Relaxed structures: CdSc3N

In CdSc3N, every Sc atom was replaced by Al, Er, Lu or Bi. Each began in the structure of CdSc3N, and the atoms and the lattice relaxed within its symmetry.

CdSc3N (Pm-3m), relaxed in PBEsol (our DFT code):
{"group": "Pm-3m", "cell": {"a": 4.417}, "sites": [["Cd", "1a", 0, 0, 0], ["N", "1b", 0.5, 0.5, 0.5], ["Sc", "3c", 0, 0.5, 0.5]]}

CdSc3N (Pm-3m), relaxed in AM05 (Quantum ESPRESSO):
{"group": "Pm-3m", "cell": {"a": 4.424}, "sites": [["Cd", "1a", 0, 0, 0], ["N", "1b", 0.5, 0.5, 0.5], ["Sc", "3c", 0, 0.5, 0.5]]}

CdSc3N (Pm-3m), relaxed in TM (VASP):
{"group": "Pm-3m", "cell": {"a": 4.454}, "sites": [["Cd", "1a", 0, 0, 0], ["N", "1b", 0.5, 0.5, 0.5], ["Sc", "3c", 0, 0.5, 0.5]]}

CdSc3N (Pm-3m), relaxed in HISS (our DFT code):
{"group": "Pm-3m", "cell": {"a": 4.447}, "sites": [["Cd", "1a", 0, 0, 0], ["N", "1b", 0.5, 0.5, 0.5], ["Sc", "3c", 0, 0.5, 0.5]]}

CdSc3N (Pm-3m), relaxed in optB88-vdW (CP2K):
{"group": "Pm-3m", "cell": {"a": 4.457}, "sites": [["Cd", "1a", 0, 0, 0], ["N", "1b", 0.5, 0.5, 0.5], ["Sc", "3c", 0, 0.5, 0.5]]}

CdAl3N (Pm-3m), unstable to distortion according to a learned potential, relaxed in r2SCAN (our DFT code):
{"group": "Pm-3m", "cell": {"a": 4.12}, "sites": [["Al", "3c", 0, 0.5, 0.5], ["Cd", "1a", 0, 0, 0], ["N", "1b", 0.5, 0.5, 0.5]]}

CdAl3N (Pm-3m), unstable to distortion according to a learned potential, relaxed in TM (VASP):
{"group": "Pm-3m", "cell": {"a": 4.127}, "sites": [["Al", "3c", 0, 0.5, 0.5], ["Cd", "1a", 0, 0, 0], ["N", "1b", 0.5, 0.5, 0.5]]}

CdAl3N (Pm-3m), unstable to distortion according to a learned potential, relaxed in HSE06 (our DFT code):
{"group": "Pm-3m", "cell": {"a": 4.143}, "sites": [["Al", "3c", 0, 0.5, 0.5], ["Cd", "1a", 0, 0, 0], ["N", "1b", 0.5, 0.5, 0.5]]}

CdAl3N (Pm-3m), unstable to distortion according to a learned potential, relaxed in HISS (our DFT code):
{"group": "Pm-3m", "cell": {"a": 4.108}, "sites": [["Al", "3c", 0, 0.5, 0.5], ["Cd", "1a", 0, 0, 0], ["N", "1b", 0.5, 0.5, 0.5]]}

CdEr3N (Pm-3m), spin-polarized, relaxed in r2SCAN (our DFT code):
{"group": "Pm-3m", "cell": {"a": 4.769}, "sites": [["Cd", "1a", 0, 0, 0], ["Er", "3c", 0, 0.5, 0.5], ["N", "1b", 0.5, 0.5, 0.5]]}

CdEr3N (Pm-3m), spin-polarized, relaxed in HSE06 (our DFT code) (doubtful):
{"group": "Pm-3m", "cell": {"a": 4.778}, "sites": [["Cd", "1a", 0, 0, 0], ["Er", "3c", 0, 0.5, 0.5], ["N", "1b", 0.5, 0.5, 0.5]]}

CdEr3N (Pm-3m), spin-polarized, relaxed in HISS (our DFT code):
{"group": "Pm-3m", "cell": {"a": 4.771}, "sites": [["Cd", "1a", 0, 0, 0], ["Er", "3c", 0, 0.5, 0.5], ["N", "1b", 0.5, 0.5, 0.5]]}

CdLu3N (Pm-3m), relaxed in r2SCAN (our DFT code):
{"group": "Pm-3m", "cell": {"a": 4.669}, "sites": [["Cd", "1a", 0, 0, 0], ["Lu", "3c", 0, 0.5, 0.5], ["N", "1b", 0.5, 0.5, 0.5]]}

CdLu3N (Pm-3m), relaxed in TM (VASP):
{"group": "Pm-3m", "cell": {"a": 4.679}, "sites": [["Cd", "1a", 0, 0, 0], ["Lu", "3c", 0, 0.5, 0.5], ["N", "1b", 0.5, 0.5, 0.5]]}

CdLu3N (Pm-3m), relaxed in HSE06 (our DFT code):
{"group": "Pm-3m", "cell": {"a": 4.702}, "sites": [["Cd", "1a", 0, 0, 0], ["Lu", "3c", 0, 0.5, 0.5], ["N", "1b", 0.5, 0.5, 0.5]]}

CdLu3N (Pm-3m), relaxed in HISS (our DFT code):
{"group": "Pm-3m", "cell": {"a": 4.691}, "sites": [["Cd", "1a", 0, 0, 0], ["Lu", "3c", 0, 0.5, 0.5], ["N", "1b", 0.5, 0.5, 0.5]]}

CdBi3N (Pm-3m), unstable to distortion according to a learned potential, relaxed in AM05 (Quantum ESPRESSO):
{"group": "Pm-3m", "cell": {"a": 4.926}, "sites": [["Bi", "3c", 0, 0.5, 0.5], ["Cd", "1a", 0, 0, 0], ["N", "1b", 0.5, 0.5, 0.5]]}

CdBi3N (Pm-3m), unstable to distortion according to a learned potential, relaxed in r2SCAN (our DFT code):
{"group": "Pm-3m", "cell": {"a": 4.97}, "sites": [["Bi", "3c", 0, 0.5, 0.5], ["Cd", "1a", 0, 0, 0], ["N", "1b", 0.5, 0.5, 0.5]]}

CdBi3N (Pm-3m), unstable to distortion according to a learned potential, relaxed in TM (VASP):
{"group": "Pm-3m", "cell": {"a": 4.926}, "sites": [["Bi", "3c", 0, 0.5, 0.5], ["Cd", "1a", 0, 0, 0], ["N", "1b", 0.5, 0.5, 0.5]]}

CdBi3N (Pm-3m), unstable to distortion according to a learned potential, relaxed in HSE06 (our DFT code):
{"group": "Pm-3m", "cell": {"a": 4.946}, "sites": [["Bi", "3c", 0, 0.5, 0.5], ["Cd", "1a", 0, 0, 0], ["N", "1b", 0.5, 0.5, 0.5]]}

CdBi3N (Pm-3m), unstable to distortion according to a learned potential, relaxed in HISS (our DFT code):
{"group": "Pm-3m", "cell": {"a": 4.927}, "sites": [["Bi", "3c", 0, 0.5, 0.5], ["Cd", "1a", 0, 0, 0], ["N", "1b", 0.5, 0.5, 0.5]]}

CdBi3N (Pm-3m), unstable to distortion according to a learned potential, relaxed in optB88-vdW (CP2K):
{"group": "Pm-3m", "cell": {"a": 5.07}, "sites": [["Bi", "3c", 0, 0.5, 0.5], ["Cd", "1a", 0, 0, 0], ["N", "1b", 0.5, 0.5, 0.5]]}

CdAl3N (Pm-3m), held on the lattice of CdSc3N, relaxed in PBEsol (our DFT code):
{"group": "Pm-3m", "cell": {"a": 4.417}, "sites": [["Al", "3c", 0, 0.5, 0.5], ["Cd", "1a", 0, 0, 0], ["N", "1b", 0.5, 0.5, 0.5]]}

CdAl3N (Pm-3m), held on the lattice of CdSc3N, relaxed in r2SCAN (our DFT code):
{"group": "Pm-3m", "cell": {"a": 4.454}, "sites": [["Al", "3c", 0, 0.5, 0.5], ["Cd", "1a", 0, 0, 0], ["N", "1b", 0.5, 0.5, 0.5]]}

CdAl3N (Pm-3m), held on the lattice of CdSc3N, relaxed in TM (VASP):
{"group": "Pm-3m", "cell": {"a": 4.454}, "sites": [["Al", "3c", 0, 0.5, 0.5], ["Cd", "1a", 0, 0, 0], ["N", "1b", 0.5, 0.5, 0.5]]}

CdAl3N (Pm-3m), held on the lattice of CdSc3N, relaxed in HSE06 (our DFT code):
{"group": "Pm-3m", "cell": {"a": 4.453}, "sites": [["Al", "3c", 0, 0.5, 0.5], ["Cd", "1a", 0, 0, 0], ["N", "1b", 0.5, 0.5, 0.5]]}

CdAl3N (Pm-3m), held on the lattice of CdSc3N, relaxed in HISS (our DFT code):
{"group": "Pm-3m", "cell": {"a": 4.446}, "sites": [["Al", "3c", 0, 0.5, 0.5], ["Cd", "1a", 0, 0, 0], ["N", "1b", 0.5, 0.5, 0.5]]}
